Relaxed point defects in N9Ti6Sr2 (P-31m)

Each is one defect in a periodic cell, named by the atoms that it adds and removes. Nearby atoms may have rearranged, and its site needn't be the most stable one. Unless it was free, the lattice is the bulk crystal's, which may come from another functional.

One interstitial He atom (HeN9Sr2Ti6), relaxed in r2SCAN with the lattice free:
18
Lattice="2.6316 4.558 0 0 -9.1161 0 -2.6316 -4.558 -8.4071" pbc="T T T"
Ti -0.871 -7.609 -7.194
Ti -0.889 -4.56 -7.194
Ti -0.871 -1.511 -7.194
N -1.787 -9.118 -6.201
N -1.738 -6.107 -6.201
N -1.738 -3.012 -6.201
Sr 0 -6.079 -4.286
Sr 0 -3.041 -4.286
He 0 -0.002 -4.288
N 1.738 -3.012 -2.371
N 1.788 -0.002 -2.371
N 1.738 3.008 -2.371
Ti 0.888 -4.56 -1.378
Ti 0.872 -1.512 -1.378
Ti 0.872 1.508 -1.378
N 0 -6.079 -0.083
N 0 -3.041 -0.083
N 0 -0.002 -0.082
